Relaxed structures from a DFT study of a Si vacancy near the interface of pseudomorphic Si0.5Ge0.5 on Si(001)

They can include metastable forms and reference structures, such as a clean host or a free molecule. Learned potentials proposed many of the starting structures, and made any amorphous part.

A periodic cell (Ge60Si179), relaxed in r2SCAN:
239
Lattice="12.174 0 0 0 12.174 0 0 0 33.1968" pbc="T T T"
Ge 7.9 0.597 0.692
Si 11.581 1.818 0.676
Si 3.037 3.022 0.728
Si 6.664 4.266 0.67
Ge 10.336 5.47 0.668
Ge 1.825 6.668 0.717
Si 5.456 7.963 0.689
Ge 9.108 9.161 0.703
Ge 0.619 10.31 0.702
Si 4.26 11.572 0.726
Ge 0.016 0.021 2.115
Si 3.644 1.208 2.115
Ge 7.24 2.454 2.112
Ge 10.987 3.628 2.104
Si 2.407 4.814 2.116
Ge 6.066 6.108 2.057
Ge 9.777 7.315 2.133
Si 1.219 8.495 2.128
Si 4.884 9.762 2.1
Si 8.472 10.962 2.13
Si 1.854 0.615 3.521
Si 5.435 1.793 3.526
Ge 9.117 3.042 3.528
Si 0.618 4.257 3.527
Ge 4.222 5.473 3.508
Ge 7.891 6.727 3.533
Si 11.627 7.878 3.525
Ge 3.048 9.148 3.515
Si 6.673 10.363 3.517
Ge 10.309 11.557 3.515
Si 6.073 -0.001 4.91
Si 0.014 6.063 4.9
Si 3.637 7.303 4.91
Si 7.277 8.561 4.905
Ge 10.983 9.7 4.914
Si 2.458 11.004 4.912
Ge 9.717 1.213 5.001
Ge 1.215 2.427 4.954
Ge 4.854 3.619 4.958
Ge 8.488 4.872 4.975
Si 7.843 0.616 6.342
Ge 1.834 6.659 6.325
Ge 5.464 7.901 6.3
Ge 9.113 9.088 6.333
Ge 0.636 10.419 6.343
Si 4.258 11.597 6.288
Si 11.568 1.816 6.39
Si 3.025 3.058 6.381
Si 6.681 4.216 6.371
Ge 10.384 5.475 6.363
Si 7.263 2.412 7.742
Si 10.983 3.625 7.749
Ge 1.194 8.524 7.748
Ge 4.844 9.777 7.71
Ge 8.543 10.986 7.736
Si 0.002 0.036 7.799
Ge 3.652 1.216 7.759
Si 2.447 4.851 7.771
Ge 6.071 6.049 7.768
Si 9.71 7.278 7.773
Ge 9.132 3.005 9.115
Si 7.91 6.691 9.14
Si 1.816 0.62 9.176
Si 5.48 1.863 9.167
Ge 0.611 4.247 9.193
Si 4.234 5.441 9.172
Ge 11.518 7.907 9.196
Ge 3.027 9.153 9.189
Ge 6.692 10.365 9.161
Si 10.375 11.542 9.159
Ge 8.505 4.87 10.54
Ge 6.104 0.056 10.593
Ge 9.749 1.163 10.59
Si 1.262 2.414 10.594
Si 4.827 3.638 10.563
Si 0.011 6.095 10.6
Ge 3.651 7.266 10.597
Ge 7.302 8.497 10.58
Si 10.909 9.751 10.58
Si 2.402 10.997 10.552
Si 7.929 0.608 12.034
Ge 11.628 1.78 12.014
Si 3.047 3.04 11.989
Ge 6.659 4.222 11.983
Ge 10.336 5.515 11.987
Si 1.815 6.648 11.993
Si 5.479 7.891 11.987
Si 9.109 9.184 11.981
Ge 0.589 10.363 11.957
Ge 4.214 11.594 11.972
Si 3.649 1.241 13.385
Si 7.328 2.416 13.397
Ge 10.951 3.652 13.402
Si 2.425 4.85 13.38
Ge 6.042 6.088 13.435
Ge 9.627 7.364 13.432
Ge 1.218 8.495 13.377
Ge 4.881 9.724 13.376
Si 8.549 10.971 13.393
Si 0.039 12.125 13.454
Ge 5.477 1.821 14.799
Si 9.097 3.086 14.773
Si 0.627 4.247 14.755
Si 4.206 5.45 14.811
Ge 11.524 7.945 14.813
Ge 3.068 9.074 14.85
Ge 6.719 10.378 14.823
Si 10.365 11.556 14.769
Ge 1.911 0.546 14.854
Si 7.812 6.722 14.89
Ge 9.76 1.251 16.137
Si 6.104 0.016 16.245
Ge 1.238 2.449 16.196
Si 4.859 3.667 16.175
Si 8.483 4.88 16.171
Ge 12.138 6.033 16.17
Si 3.623 7.226 16.238
Si 10.941 9.784 16.201
Ge 7.134 8.545 16.375
Ge 2.624 10.891 16.404
Si 7.938 0.659 17.534
Si 6.665 4.289 17.53
Si 11.572 1.831 17.572
Si 3.091 3.03 17.565
Si 10.29 5.458 17.555
Si 1.788 6.636 17.552
Si 9.117 9.167 17.581
Si 0.609 10.326 17.585
Si 5.165 7.987 17.845
Si 4.584 11.454 17.886
Si 3.71 1.206 18.932
Si 7.291 2.471 18.904
Si 10.936 3.65 18.918
Si 2.438 4.836 18.929
Si 6.031 6.088 18.928
Si 9.725 7.312 18.901
Si 1.214 8.467 18.899
Si 8.499 11.013 18.901
Si 0.002 12.169 18.915
Si 3.242 8.968 19.988
Si 6.464 10.519 19.981
Si 1.859 0.578 20.249
Si 7.871 6.734 20.246
Si 5.485 1.881 20.3
Si 9.109 3.068 20.274
Si 0.602 4.233 20.269
Si 4.252 5.431 20.306
Si 11.558 7.887 20.268
Si 10.335 11.585 20.27
Si 7.16 8.641 21.44
Si 2.558 10.843 21.445
Si 6.086 0.023 21.587
Si 9.732 1.235 21.627
Si 1.224 2.402 21.619
Si 8.496 4.907 21.619
Si 12.162 6.065 21.626
Si 3.641 7.289 21.587
Si 10.946 9.736 21.595
Si 4.865 3.654 21.676
Si 5.464 7.934 22.928
Si 9.043 9.166 22.875
Si 0.674 10.312 22.875
Si 4.261 11.549 22.927
Si 7.909 0.609 22.968
Si 11.568 1.822 22.978
Si 3.028 3.029 22.995
Si 6.697 4.279 23
Si 10.328 5.481 22.979
Si 1.814 6.693 22.964
Si 3.641 1.188 24.319
Si 7.298 2.433 24.334
Si 10.948 3.652 24.337
Si 2.427 4.871 24.333
Si 6.081 6.12 24.323
Si 9.686 7.338 24.28
Si 1.211 8.524 24.312
Si 4.862 9.741 24.314
Si 8.509 10.953 24.316
Si 0.034 12.14 24.28
Si 1.819 0.599 25.685
Si 5.467 1.814 25.682
Si 9.127 3.034 25.697
Si 0.597 4.271 25.695
Si 4.256 5.489 25.684
Si 7.905 6.706 25.69
Si 11.53 7.934 25.654
Si 3.036 9.133 25.68
Si 6.685 10.344 25.684
Si 10.363 11.545 25.655
Si 9.749 1.199 27.039
Si 1.211 2.436 27.045
Si 4.864 3.65 27.04
Si 8.513 4.869 27.049
Si 12.147 6.106 27.037
Si 3.637 7.308 27.049
Si 7.294 8.525 27.057
Si 10.946 9.74 27.051
Si 2.428 10.954 27.05
Si 6.081 12.168 27.05
Si 7.913 0.6 28.406
Si 11.565 1.822 28.413
Si 3.038 3.046 28.409
Si 6.687 4.254 28.413
Si 10.336 5.481 28.415
Si 1.806 6.707 28.408
Si 5.464 7.908 28.412
Si 9.119 9.134 28.42
Si 0.603 10.349 28.413
Si 4.253 11.564 28.413
Si 0.005 0.001 29.782
Si 3.645 1.219 29.776
Si 7.299 2.424 29.777
Si 10.952 3.65 29.776
Si 2.425 4.876 29.77
Si 6.07 6.079 29.776
Si 9.721 7.303 29.782
Si 1.208 8.531 29.782
Si 4.86 9.734 29.772
Si 8.513 10.96 29.787
Si 5.463 1.825 31.147
Si 9.125 3.036 31.14
Si 0.611 4.253 31.14
Si 7.889 6.694 31.144
Si 11.551 7.916 31.136
Si 3.04 9.132 31.146
Si 6.677 10.348 31.141
Si 10.35 11.572 31.139
Si 1.832 0.605 31.156
Si 4.247 5.479 31.151
Si 9.759 1.221 32.511
Si 1.228 2.434 32.523
Si 4.839 3.646 32.524
Si 8.478 4.853 32.495
Si 12.172 6.088 32.479
Si 3.66 7.316 32.514
Si 7.27 8.521 32.506
Si 10.948 9.745 32.492
Si 2.465 10.957 32.522
Si 6.049 12.164 32.507

A periodic cell (Ge60Si179), relaxed in r2SCAN:
239
Lattice="12.174 0 0 0 12.174 0 0 0 33.1968" pbc="T T T"
Ge 7.917 0.597 0.691
Si 11.6 1.819 0.675
Si 3.052 3.023 0.73
Si 6.682 4.266 0.671
Ge 10.355 5.473 0.667
Ge 1.843 6.673 0.715
Si 5.473 7.965 0.688
Ge 9.126 9.163 0.701
Ge 0.638 10.313 0.698
Si 4.275 11.572 0.723
Ge 0.034 0.022 2.115
Si 3.659 1.207 2.115
Ge 7.258 2.454 2.111
Ge 11.005 3.63 2.103
Si 2.423 4.818 2.114
Ge 6.082 6.11 2.056
Ge 9.795 7.318 2.132
Si 1.238 8.5 2.127
Si 4.9 9.764 2.099
Si 8.489 10.962 2.129
Si 1.87 0.614 3.524
Si 5.451 1.793 3.523
Ge 9.135 3.043 3.526
Si 0.635 4.259 3.526
Ge 4.237 5.477 3.506
Ge 7.907 6.731 3.531
Si 11.645 7.881 3.523
Ge 3.066 9.152 3.518
Si 6.69 10.364 3.516
Ge 10.327 11.557 3.513
Si 6.087 0 4.91
Si 0.033 6.066 4.897
Si 3.655 7.307 4.912
Si 7.293 8.564 4.904
Ge 11.002 9.702 4.915
Si 2.474 11.005 4.921
Ge 9.733 1.213 4.998
Ge 1.231 2.429 4.953
Ge 4.868 3.621 4.952
Ge 8.504 4.874 4.97
Si 7.857 0.62 6.337
Ge 1.852 6.661 6.328
Ge 5.481 7.907 6.302
Ge 9.129 9.09 6.331
Si 4.274 11.603 6.296
Si 11.583 1.816 6.386
Si 3.043 3.058 6.38
Si 6.692 4.223 6.362
Ge 10.402 5.477 6.356
Ge 0.651 10.414 6.352
Si 7.27 2.419 7.729
Si 10.997 3.627 7.739
Ge 4.858 9.781 7.717
Ge 8.557 10.989 7.732
Si 0.017 0.038 7.799
Ge 3.668 1.224 7.769
Si 2.471 4.852 7.769
Ge 6.09 6.055 7.766
Si 9.728 7.278 7.768
Ge 1.208 8.517 7.762
Ge 9.133 3.019 9.095
Si 7.932 6.694 9.138
Si 1.828 0.621 9.183
Si 5.5 1.878 9.172
Ge 0.632 4.239 9.177
Si 4.257 5.448 9.173
Ge 11.526 7.893 9.207
Ge 3.042 9.155 9.201
Ge 6.709 10.372 9.162
Si 10.387 11.549 9.153
Ge 8.523 4.873 10.541
Ge 6.12 0.066 10.591
Ge 9.739 1.183 10.563
Si 1.27 2.418 10.594
Si 4.859 3.659 10.574
Si 0.027 6.063 10.6
Ge 3.671 7.267 10.605
Ge 7.328 8.5 10.576
Si 10.92 9.754 10.569
Si 2.411 11 10.566
Si 7.944 0.619 12.03
Ge 11.599 1.807 11.986
Si 3.066 3.052 11.973
Ge 6.695 4.25 12.011
Ge 10.361 5.467 12.002
Si 1.823 6.64 11.983
Si 5.514 7.888 11.986
Si 9.132 9.188 11.98
Ge 0.582 10.372 11.96
Ge 4.236 11.602 11.974
Si 3.657 1.259 13.367
Si 7.342 2.42 13.41
Si 2.443 4.851 13.373
Ge 9.7 7.35 13.395
Ge 1.221 8.491 13.356
Ge 4.928 9.727 13.362
Si 8.566 10.982 13.387
Si 12.135 12.16 13.411
Ge 10.934 3.609 13.476
Ge 6.102 6.129 13.479
Ge 1.819 0.625 14.73
Ge 5.488 1.838 14.797
Si 0.642 4.264 14.766
Si 4.227 5.465 14.798
Ge 11.548 7.947 14.831
Ge 3.088 9.074 14.778
Ge 6.761 10.386 14.826
Si 10.344 11.557 14.812
Si 9.072 2.99 14.882
Si 7.955 6.748 14.896
Ge 2.451 10.953 16.149
Si 6.078 0.011 16.234
Ge 1.196 2.453 16.195
Si 4.857 3.678 16.178
Si 8.525 4.869 16.19
Ge 0.039 6.066 16.194
Si 3.697 7.268 16.197
Si 10.962 9.789 16.234
Ge 9.611 1.089 16.344
Ge 7.452 8.634 16.382
Si 6.686 4.269 17.533
Si 0.638 10.351 17.535
Si 4.248 11.579 17.538
Si 11.531 1.8 17.587
Si 3.062 3.055 17.563
Si 10.348 5.464 17.556
Si 1.882 6.703 17.574
Si 5.5 7.928 17.573
Si 7.733 0.368 17.858
Si 9.325 9.387 17.877
Si 3.645 1.222 18.911
Si 7.256 2.424 18.91
Si 10.942 3.643 18.926
Si 2.455 4.871 18.927
Si 6.111 6.094 18.918
Si 9.81 7.325 18.916
Si 1.251 8.531 18.907
Si 4.883 9.779 18.893
Si 12.172 12.137 18.905
Si 6.801 10.611 19.982
Si 10.257 11.298 19.992
Si 7.953 6.731 20.245
Si 1.819 0.598 20.267
Si 5.438 1.882 20.293
Si 9.104 3.011 20.253
Si 0.617 4.242 20.264
Si 4.279 5.5 20.276
Si 11.634 7.862 20.291
Si 3.069 9.158 20.269
Si 9.692 1.052 21.447
Si 7.371 8.688 21.444
Si 6.083 0.026 21.575
Si 1.21 2.415 21.618
Si 8.531 4.874 21.608
Si 0.047 6.052 21.645
Si 3.681 7.335 21.617
Si 10.986 9.715 21.579
Si 2.445 10.964 21.627
Si 4.851 3.69 21.651
Si 7.919 0.595 22.932
Si 11.514 1.747 22.883
Si 5.55 8 22.883
Si 9.146 9.144 22.93
Si 3.028 3.049 22.989
Si 6.709 4.279 22.976
Si 10.36 5.466 22.971
Si 1.864 6.698 22.99
Si 0.616 10.351 22.965
Si 4.277 11.571 22.962
Si 3.666 1.222 24.327
Si 7.327 2.431 24.309
Si 10.945 3.6 24.284
Si 6.12 6.146 24.285
Si 9.741 7.31 24.309
Si 1.224 8.525 24.329
Si 4.894 9.751 24.316
Si 8.532 10.956 24.313
Si 12.169 12.17 24.319
Si 2.446 4.873 24.35
Si 1.83 0.613 25.678
Si 5.501 1.828 25.678
Si 9.14 3.034 25.686
Si 0.598 4.242 25.667
Si 4.294 5.505 25.668
Si 7.929 6.705 25.686
Si 11.565 7.918 25.682
Si 3.061 9.136 25.677
Si 6.713 10.352 25.687
Si 10.349 11.564 25.689
Si 6.101 0.003 27.049
Si 1.228 2.438 27.047
Si 4.9 3.666 27.032
Si 8.533 4.868 27.045
Si 12.167 6.078 27.035
Si 3.661 7.31 27.044
Si 2.446 10.961 27.039
Si 9.749 1.215 27.058
Si 7.316 8.526 27.053
Si 10.961 9.741 27.055
Si 7.92 0.609 28.42
Si 11.581 1.826 28.416
Si 3.065 3.056 28.396
Si 6.713 4.258 28.417
Si 10.353 5.477 28.416
Si 1.829 6.693 28.399
Si 5.486 7.911 28.41
Si 9.136 9.134 28.423
Si 0.623 10.352 28.406
Si 4.27 11.57 28.406
Si 0.024 0.002 29.779
Si 3.664 1.226 29.768
Si 7.311 2.431 29.788
Si 10.97 3.651 29.781
Si 2.45 4.875 29.77
Si 6.091 6.084 29.777
Si 9.74 7.302 29.782
Si 1.226 8.525 29.768
Si 4.877 9.738 29.766
Si 8.529 10.962 29.788
Si 1.851 0.61 31.15
Si 9.143 3.038 31.145
Si 0.632 4.255 31.139
Si 7.909 6.696 31.146
Si 11.572 7.918 31.131
Si 3.057 9.131 31.137
Si 6.693 10.35 31.14
Si 10.368 11.573 31.137
Si 5.476 1.83 31.151
Si 4.269 5.481 31.152
Si 9.777 1.221 32.512
Si 1.247 2.435 32.521
Si 4.855 3.649 32.528
Si 8.496 4.855 32.498
Si 0.018 6.091 32.477
Si 3.678 7.319 32.511
Si 7.287 8.524 32.505
Si 10.967 9.745 32.489
Si 2.482 10.958 32.514
Si 6.065 12.166 32.506

A periodic cell (Ge60Si179, charge -4), relaxed in r2SCAN:
239
Lattice="12.174 0 0 0 12.174 0 0 0 33.1968" pbc="T T T"
Ge 7.904 0.608 0.688
Si 11.584 1.83 0.669
Si 3.037 3.034 0.725
Si 6.664 4.278 0.667
Ge 10.339 5.482 0.667
Ge 1.828 6.683 0.717
Si 5.462 7.979 0.688
Ge 9.114 9.175 0.701
Ge 0.627 10.325 0.695
Si 4.264 11.587 0.721
Ge 0.022 0.031 2.112
Si 3.646 1.218 2.113
Ge 7.241 2.462 2.108
Ge 10.991 3.635 2.102
Si 2.409 4.823 2.115
Ge 6.069 6.119 2.055
Ge 9.781 7.326 2.134
Si 1.224 8.509 2.13
Si 4.89 9.775 2.098
Si 8.476 10.971 2.129
Si 1.862 0.616 3.52
Si 5.441 1.79 3.52
Ge 9.122 3.042 3.526
Si 0.624 4.258 3.525
Ge 4.227 5.474 3.507
Ge 7.897 6.729 3.534
Si 11.636 7.88 3.525
Ge 3.058 9.152 3.517
Si 6.683 10.364 3.515
Ge 10.319 11.557 3.512
Si 0.022 6.06 4.895
Si 3.646 7.303 4.91
Si 7.286 8.562 4.906
Ge 10.992 9.698 4.915
Si 2.466 11.002 4.913
Si 6.08 12.17 4.906
Ge 9.724 1.208 4.999
Ge 1.22 2.425 4.951
Ge 4.863 3.614 4.953
Ge 8.496 4.869 4.976
Si 7.852 0.602 6.339
Ge 1.846 6.647 6.324
Ge 5.477 7.891 6.303
Ge 9.123 9.077 6.339
Ge 0.648 10.406 6.347
Si 4.272 11.588 6.287
Si 11.576 1.805 6.39
Si 3.037 3.045 6.376
Si 6.691 4.205 6.37
Ge 10.397 5.467 6.364
Si 7.27 2.396 7.733
Si 10.994 3.611 7.745
Ge 4.857 9.765 7.715
Ge 8.555 10.975 7.74
Si 0.011 0.023 7.801
Ge 3.661 1.202 7.757
Si 2.467 4.834 7.765
Ge 6.087 6.034 7.771
Si 9.72 7.263 7.78
Ge 1.203 8.505 7.757
Ge 9.139 2.988 9.102
Si 7.928 6.665 9.149
Si 1.827 0.599 9.178
Si 5.493 1.841 9.161
Ge 0.636 4.215 9.18
Si 4.253 5.416 9.171
Ge 11.53 7.876 9.209
Ge 3.041 9.13 9.196
Ge 6.707 10.344 9.17
Si 10.39 11.525 9.161
Ge 8.52 4.836 10.549
Ge 6.116 0.039 10.597
Ge 9.753 1.152 10.583
Si 1.277 2.388 10.595
Si 4.846 3.609 10.56
Si 0.037 6.044 10.595
Ge 3.67 7.237 10.599
Ge 7.32 8.47 10.589
Si 10.921 9.729 10.578
Si 2.412 10.975 10.556
Si 7.945 0.583 12.037
Ge 11.629 1.768 12.008
Si 3.07 3.005 11.986
Ge 6.677 4.178 11.994
Ge 10.377 5.443 11.988
Si 1.835 6.605 11.988
Si 5.499 7.852 11.995
Si 9.134 9.148 11.987
Ge 0.597 10.336 11.959
Ge 4.228 11.568 11.977
Si 3.669 1.215 13.393
Si 7.34 2.371 13.422
Si 2.446 4.806 13.379
Ge 6.067 6.042 13.439
Ge 9.698 7.301 13.396
Ge 1.233 8.454 13.359
Ge 4.904 9.694 13.371
Si 8.568 10.944 13.386
Si 0.018 12.115 13.434
Ge 10.959 3.595 13.462
Ge 1.875 0.553 14.808
Ge 5.502 1.758 14.836
Si 9.101 2.983 14.844
Si 0.657 4.228 14.784
Si 4.221 5.402 14.815
Si 7.914 6.624 14.827
Ge 11.559 7.913 14.822
Ge 3.075 9.043 14.819
Ge 6.752 10.331 14.813
Si 10.371 11.527 14.78
Ge 1.241 2.423 16.223
Si 4.877 3.62 16.201
Si 8.517 4.809 16.196
Ge 0.021 6.027 16.207
Si 3.664 7.208 16.206
Ge 7.329 8.449 16.244
Si 10.959 9.757 16.198
Ge 9.7 1.122 16.254
Ge 2.524 10.89 16.297
Si 6.112 12.103 16.283
Si 11.564 1.8 17.596
Si 3.107 2.994 17.611
Si 6.699 4.193 17.572
Si 10.329 5.429 17.572
Si 1.855 6.664 17.596
Si 5.441 7.846 17.596
Si 9.186 9.131 17.599
Si 0.595 10.328 17.584
Si 7.896 0.424 17.729
Si 4.397 11.419 17.735
Si 7.305 2.358 18.948
Si 10.943 3.628 18.94
Si 2.465 4.833 18.95
Si 6.119 6.035 18.922
Si 9.729 7.27 18.91
Si 1.206 8.501 18.933
Si 0.013 12.162 18.943
Si 3.72 1.147 18.967
Si 5.071 9.575 19.157
Si 8.442 10.723 19.17
Si 1.85 0.589 20.291
Si 9.092 3.108 20.298
Si 0.606 4.259 20.284
Si 4.294 5.441 20.299
Si 7.815 6.98 20.259
Si 11.539 7.922 20.28
Si 3.049 9.096 20.264
Si 10.342 11.578 20.276
Si 5.547 1.661 20.36
Si 7.008 9.407 20.968
Si 9.708 1.249 21.639
Si 1.219 2.43 21.636
Si 4.902 3.581 21.637
Si 8.458 5.037 21.569
Si 12.159 6.101 21.633
Si 3.653 7.295 21.648
Si 2.466 10.937 21.645
Si 6.193 11.881 21.65
Si 10.948 9.773 21.651
Si 5.554 8.135 22.762
Si 8.936 9.271 22.768
Si 7.88 0.643 23.003
Si 11.544 1.856 22.984
Si 3.043 3.061 22.991
Si 6.692 4.339 22.967
Si 10.294 5.543 22.96
Si 1.812 6.712 22.987
Si 0.615 10.369 22.985
Si 4.285 11.596 23.001
Si 6.082 6.254 24.206
Si 9.639 7.441 24.209
Si 12.165 0.027 24.344
Si 3.643 1.242 24.346
Si 7.3 2.502 24.327
Si 10.93 3.707 24.322
Si 2.428 4.897 24.34
Si 1.203 8.545 24.345
Si 4.843 9.75 24.329
Si 8.533 10.994 24.33
Si 4.284 5.566 25.63
Si 7.89 6.76 25.637
Si 11.491 7.969 25.634
Si 1.815 0.647 25.703
Si 5.476 1.876 25.688
Si 9.12 3.086 25.698
Si 0.588 4.303 25.689
Si 3.03 9.159 25.703
Si 6.684 10.382 25.673
Si 10.338 11.597 25.708
Si 6.08 0.034 27.041
Si 4.87 3.723 27.017
Si 8.503 4.93 27.025
Si 12.13 6.145 27.021
Si 3.637 7.333 27.049
Si 7.29 8.559 27.041
Si 9.732 1.256 27.06
Si 1.199 2.478 27.055
Si 10.944 9.769 27.058
Si 2.422 10.989 27.057
Si 7.9 0.639 28.413
Si 11.557 1.862 28.424
Si 3.043 3.099 28.392
Si 6.689 4.301 28.402
Si 10.327 5.516 28.404
Si 1.798 6.733 28.397
Si 5.468 7.938 28.406
Si 9.113 9.16 28.416
Si 0.6 10.378 28.418
Si 4.255 11.601 28.408
Si -0.001 0.032 29.782
Si 3.644 1.26 29.763
Si 7.289 2.465 29.773
Si 10.943 3.688 29.778
Si 2.418 4.909 29.769
Si 6.071 6.113 29.777
Si 9.72 7.332 29.78
Si 1.211 8.556 29.779
Si 4.861 9.765 29.765
Si 8.51 10.988 29.78
Si 1.833 0.634 31.147
Si 5.46 1.855 31.144
Si 9.12 3.062 31.139
Si 0.607 4.279 31.14
Si 4.246 5.504 31.149
Si 7.891 6.718 31.145
Si 11.555 7.939 31.132
Si 3.046 9.155 31.142
Si 6.678 10.372 31.137
Si 10.347 11.595 31.136
Si 6.048 0.013 32.499
Si 9.759 1.242 32.505
Si 1.226 2.456 32.517
Si 4.835 3.667 32.522
Si 8.476 4.874 32.496
Si -0.001 6.11 32.478
Si 3.663 7.337 32.513
Si 7.272 8.544 32.503
Si 10.951 9.765 32.486
Si 2.47 10.982 32.511
